Relaxed surfaces of Ti5Al7 (C2/m)

Miller indices refer to the conventional cell with roughly a = 9.8 Å, b = 5.6 Å, c = 13.8 Å, beta = 91.0°. A slab's termination, or an adsorbate's site, needn't be the most stable one. Unless it was free, the lattice is the bulk crystal's, which may come from another functional.

A (001) slab (14 Al and 10 Ti atoms), relaxed in r2SCAN:
24
Lattice="5.6118 0 0 -2.8059 4.9119 0 0 0 26.3466" pbc="T T F"
Al 2.806 3.351 7.228
Al 1.416 0.914 7.301
Al 4.196 0.914 7.301
Ti 0 3.376 7.522
Ti 0 0.061 9.684
Al -1.412 2.502 9.683
Al 1.412 2.502 9.683
Ti 2.806 0.034 9.775
Ti 0 1.66 12.027
Ti 2.806 1.693 11.981
Al -1.4 4.121 12.023
Al 1.4 4.121 12.023
Al 1.405 0.791 14.323
Al 4.206 0.791 14.323
Ti 2.806 3.252 14.32
Ti 0 3.219 14.366
Ti 0 4.878 16.571
Al 1.394 2.41 16.663
Al 4.218 2.41 16.663
Ti 2.806 4.851 16.662
Ti 2.806 1.536 18.824
Al -1.39 3.998 19.045
Al 1.39 3.998 19.045
Al 0 1.561 19.119

A (11-1) slab (42 Al and 30 Ti atoms), relaxed in r2SCAN:
72
Lattice="5.6569 0 0 2.6278 14.6386 0 0 0 26.298" pbc="T T F"
Al 2.758 0.048 7.318
Al 4.127 2.522 7.316
Al 5.555 4.935 7.279
Al 4.104 7.34 7.28
Al 6.929 7.352 7.294
Al 2.61 9.747 7.321
Al 4.023 12.226 7.277
Ti 5.596 0.024 7.397
Ti 1.304 2.461 7.418
Ti 6.871 12.218 7.411
Ti 5.493 9.726 7.5
Ti 2.684 4.964 7.57
Ti 4.041 10.638 9.643
Al 1.406 0.829 9.656
Ti 4.253 0.822 9.683
Al 2.793 3.255 9.697
Ti 5.629 3.362 9.684
Al 4.154 5.71 9.724
Al 1.29 5.762 9.716
Al 5.494 8.171 9.683
Al 6.899 10.573 9.675
Al 2.645 13.023 9.659
Ti 5.487 13.015 9.673
Ti 2.687 8.112 9.777
Ti 2.813 1.62 11.973
Al 5.66 1.612 11.992
Al 1.392 4.059 12.024
Al 2.771 6.459 12.006
Ti 5.577 6.543 11.985
Al 6.954 8.919 12.012
Al 4.136 8.959 11.964
Ti 2.666 11.294 12
Al 5.492 11.376 11.979
Ti 4.064 13.82 11.968
Al 6.901 13.818 11.978
Ti 4.237 3.984 12.05
Ti 6.921 12.23 14.248
Ti 1.437 2.394 14.33
Al 4.257 2.396 14.32
Al 5.666 4.838 14.319
Ti 2.835 4.92 14.298
Al 1.365 7.255 14.334
Al 4.204 7.295 14.286
Ti 5.581 9.671 14.313
Al 2.73 9.755 14.292
Al 4.109 12.154 14.274
Ti 2.688 14.594 14.325
Al 5.498 14.602 14.306
Ti 2.814 8.102 16.521
Al 1.468 0.746 16.642
Ti 4.277 0.753 16.615
Al 2.856 3.191 16.639
Ti 5.671 3.199 16.625
Al 4.259 5.641 16.623
Al 5.664 8.043 16.615
Al 4.211 10.452 16.582
Al 7.004 10.504 16.574
Ti 5.529 12.852 16.614
Al 2.708 12.959 16.601
Ti 1.46 5.576 16.655
Ti 2.817 11.249 18.728
Ti 5.665 6.488 18.798
Ti 2.934 1.551 18.901
Ti 4.287 3.996 18.887
Ti 4.197 13.753 18.88
Al 5.772 1.527 18.98
Al 1.478 3.988 19.021
Al 2.891 6.467 18.977
Al 4.229 8.862 19.004
Al 7.054 8.874 19.018
Al 5.603 11.279 19.019
Al 7.031 13.692 18.982

A (201) slab (42 Al and 30 Ti atoms), relaxed in r2SCAN:
72
Lattice="5.6118 0 0 -2.8059 14.7945 0 0 0 26.2817" pbc="T T F"
Al 1.399 0.77 7.302
Al 4.213 0.77 7.302
Al 1.414 5.74 7.317
Al 4.198 5.74 7.317
Al 0 8.202 7.321
Al -1.414 10.63 7.329
Al 1.414 10.63 7.329
Ti 2.806 3.22 7.38
Ti 0 13.091 7.384
Ti 2.806 13.082 7.429
Ti 0 3.338 7.488
Ti 2.806 8.171 7.605
Al -1.399 14.006 9.638
Al 1.399 14.006 9.638
Ti 0 1.664 9.696
Ti 2.806 1.705 9.678
Al 1.409 4.154 9.677
Al 4.203 4.154 9.677
Al 2.806 6.577 9.71
Al -1.361 9.092 9.686
Al 1.361 9.092 9.686
Ti 2.806 11.437 9.736
Ti 0 11.617 9.671
Ti 0 6.649 9.756
Ti 0 0.039 11.949
Ti 2.806 0.064 11.953
Al 1.413 2.528 11.999
Al 4.199 2.528 11.999
Ti 0 4.918 12.013
Ti 2.806 5.058 11.972
Al -1.38 7.422 12.018
Al 1.38 7.422 12.018
Ti 0 9.876 11.995
Al 2.806 9.912 11.998
Al -1.397 12.387 11.986
Al 1.397 12.387 11.986
Al 1.413 0.921 14.282
Al 4.199 0.921 14.282
Ti 0 3.41 14.332
Ti 2.806 3.385 14.329
Al 1.409 5.857 14.296
Al 4.203 5.857 14.296
Al 0 8.332 14.284
Ti 2.806 8.368 14.286
Al -1.426 10.822 14.263
Al 1.426 10.822 14.263
Ti 0 13.186 14.31
Ti 2.806 13.326 14.269
Ti 0 6.807 16.546
Ti 2.806 11.595 16.525
Ti 2.806 1.744 16.604
Ti 0 1.786 16.586
Al 1.407 4.238 16.644
Al 4.204 4.238 16.644
Ti 2.806 6.627 16.61
Al -1.445 9.152 16.595
Al 1.445 9.152 16.595
Al 0 11.667 16.572
Al -1.397 14.09 16.605
Al 1.397 14.09 16.605
Ti 0 10.073 18.677
Ti 0 0.111 18.794
Ti 2.806 0.229 18.902
Ti 0 5.162 18.853
Ti 2.806 5.153 18.898
Al 1.399 2.679 18.98
Al 4.213 2.679 18.98
Al -1.392 7.614 18.953
Al 1.392 7.614 18.953
Al 2.806 10.042 18.961
Al -1.392 12.504 18.965
Al 1.392 12.504 18.965

A (112) slab (42 Al and 30 Ti atoms), relaxed in r2SCAN with the first 24 atoms held:
72
Lattice="5.6569 0 0 -0.3353 17.0183 0 0 0 24.7091" pbc="T T F"
Al 1.401 1.412 11.345
Ti 4.132 7.019 11.316
Al 3.999 12.744 11.339
Al 1.178 12.8 11.349
Al 3.934 15.596 11.34
Ti 4.223 1.416 11.351
Ti 1.344 4.245 11.35
Al 4.166 4.249 11.356
Al 1.297 7.083 11.361
Al 1.233 9.935 11.363
Al 4.054 9.88 11.353
Ti 1.1 15.66 11.385
Al 2.78 2.839 13.332
Ti 5.596 2.834 13.327
Al -0.092 5.671 13.341
Al 2.686 8.489 13.301
Ti 2.611 11.301 13.304
Ti 5.375 14.104 13.275
Al 2.54 14.178 13.327
Al -0.332 17.01 13.336
Ti 2.509 17.015 13.341
Ti 2.73 5.744 13.393
Ti -0.163 8.548 13.364
Al 5.419 11.36 13.367
Ti 4.245 1.459 7.341
Ti 1.316 9.892 7.295
Al 1.431 1.448 7.397
Ti 1.338 4.256 7.395
Al 4.178 4.273 7.387
Al 1.303 7.101 7.39
Ti 4.149 7.108 7.402
Al 4.095 9.883 7.406
Al 1.144 12.739 7.368
Al 3.948 12.674 7.383
Al 1.141 15.636 7.41
Al 4.008 15.569 7.368
Ti -0.04 2.811 9.345
Al 2.792 2.823 9.317
Al -0.095 5.677 9.317
Al 2.702 8.51 9.325
Al -0.199 11.329 9.291
Al -0.3 17.013 9.336
Ti 2.569 16.965 9.323
Ti 2.724 5.672 9.36
Ti -0.12 8.591 9.407
Ti 2.592 11.349 9.434
Ti -0.26 14.13 9.371
Al 2.552 14.181 9.369
Ti 4.186 1.418 15.315
Ti 1.327 4.184 15.29
Al 4.143 4.249 15.35
Al 1.247 7.072 15.325
Al 4.097 7.108 15.323
Al 1.238 9.931 15.31
Al 4.06 9.979 15.329
Al 1.186 12.772 15.345
Ti 3.993 12.857 15.339
Ti 1.133 15.587 15.323
Al 1.366 1.397 15.379
Al 3.958 15.612 15.381
Ti -0.168 8.514 17.146
Ti 2.645 5.684 17.162
Ti 2.666 11.331 17.188
Ti 2.822 0.007 17.315
Al 5.65 0.004 17.311
Al 2.721 2.846 17.311
Ti 5.538 2.836 17.279
Al 5.496 5.682 17.297
Al 2.658 8.516 17.344
Al -0.174 11.349 17.296
Ti -0.218 14.2 17.299
Al 2.594 14.185 17.318
